Relaxed structures: P-6m2 WC(10-10) on Fm-3m Co2FeSi(100)

2 cells of WC(10-10) on 1 of Co2FeSi(100), with [1-21-3] along [011]; the film is strained by −1.4% and −3.8% in the plane and +1.5% along its normal. The learned potential PET-MAD placed the film on the substrate, for up to three pairs of terminations. DFT then relaxed up to 6 Å on each side of the interface, with the rest of the substrate held and the rest of the film rigid, and the same atoms of each slab alone.

The interface (10 C, 10 Co, 5 Fe, 5 Si and 10 W atoms), relaxed in r2SCAN+rVV10:
40
Lattice="3.9508 0 0 0 3.9508 0 0 0 38.4" pbc="T T F"
Co 1.975 0 6.654
Co 0 1.975 6.654
Fe 0 0 8.051
Si 1.975 1.975 8.051
Co 1.975 0 9.448
Co 0 1.975 9.448
Si 0 0 10.845
Fe 1.975 1.975 10.845
Co 1.975 0 12.242
Co 0 1.975 12.242
Fe 0 0 13.638
Si 1.975 1.975 13.638
Co 1.976 0.001 15.008
Co 3.95 1.975 15.008
Fe 1.974 1.976 16.419
Si 0.001 3.95 16.439
Co 1.977 0.001 17.747
Co 3.949 1.974 17.747
Si 1.974 1.976 19.241
Fe 0 3.95 19.258
C 0.99 0.991 20.762
C 2.959 2.96 20.762
W 2.97 0.98 21.627
W 0.979 2.971 21.626
C 1.974 0 23.31
C 3.95 1.976 23.311
W 3.95 0 24.177
W 1.974 1.976 24.182
C 0.987 0.987 25.867
C 2.963 2.962 25.867
W 2.961 0.99 26.733
W 0.986 2.965 26.733
C 1.971 0 28.423
C 3.946 1.976 28.423
W 3.947 0.003 29.297
W 1.972 1.978 29.297
C 0.983 0.99 30.997
C 2.958 2.965 30.997
W 2.96 0.992 31.781
W 0.985 2.967 31.781

The strained slab of P-6m2 WC(10-10) alone (10 C and 10 W atoms), relaxed in r2SCAN+rVV10:
20
Lattice="3.9508 0 0 0 3.9508 0 0 0 24" pbc="T T F"
C 0.983 0.99 6.572
C 2.958 2.966 6.572
W 2.958 0.991 7.233
W 0.983 2.966 7.233
C 1.971 0.003 8.945
C 3.946 1.978 8.945
W 3.946 0.003 9.807
W 1.971 1.978 9.807
C 0.984 0.989 11.5
C 2.959 2.964 11.5
W 2.957 0.992 12.367
W 0.982 2.967 12.367
C 1.967 0.002 14.056
C 3.943 1.978 14.056
W 3.944 0.005 14.931
W 1.968 1.981 14.931
C 0.979 0.992 16.63
C 2.955 2.967 16.63
W 2.957 0.994 17.415
W 0.981 2.969 17.415

The interface (10 C, 10 Co, 5 Fe, 5 Si and 10 W atoms), relaxed in r2SCAN+rVV10:
40
Lattice="3.9508 0 0 0 3.9508 0 0 0 38.4" pbc="T T F"
Si 0 0 6.681
Fe 1.975 1.975 6.681
Co 1.975 0 8.078
Co 0 1.975 8.078
Fe 0 0 9.475
Si 1.975 1.975 9.475
Co 1.975 0 10.871
Co 0 1.975 10.871
Si 0 0 12.268
Fe 1.975 1.975 12.268
Co 1.975 0 13.665
Co 0 1.975 13.665
Fe 3.949 0 15.071
Si 1.974 1.975 15.076
Co 3.949 1.975 16.461
Co 1.973 3.95 16.461
Fe 1.972 1.974 17.859
Si 3.947 3.95 17.868
Co 3.946 1.975 19.219
Co 1.971 3.95 19.219
C 2.957 0.987 20.699
C 0.983 2.962 20.699
W 0.982 0.987 21.534
W 2.957 2.962 21.534
C 1.97 1.974 23.22
C 3.945 3.949 23.22
W 3.945 1.974 24.096
W 1.97 3.949 24.096
C 2.958 0.985 25.784
C 0.982 2.961 25.784
W 0.981 0.988 26.651
W 2.956 2.964 26.651
C 1.966 1.974 28.34
C 3.941 3.949 28.34
W 1.967 0.002 29.215
W 3.942 1.977 29.215
C 2.953 0.988 30.914
C 0.978 2.963 30.914
W 0.98 0.99 31.699
W 2.955 2.966 31.699
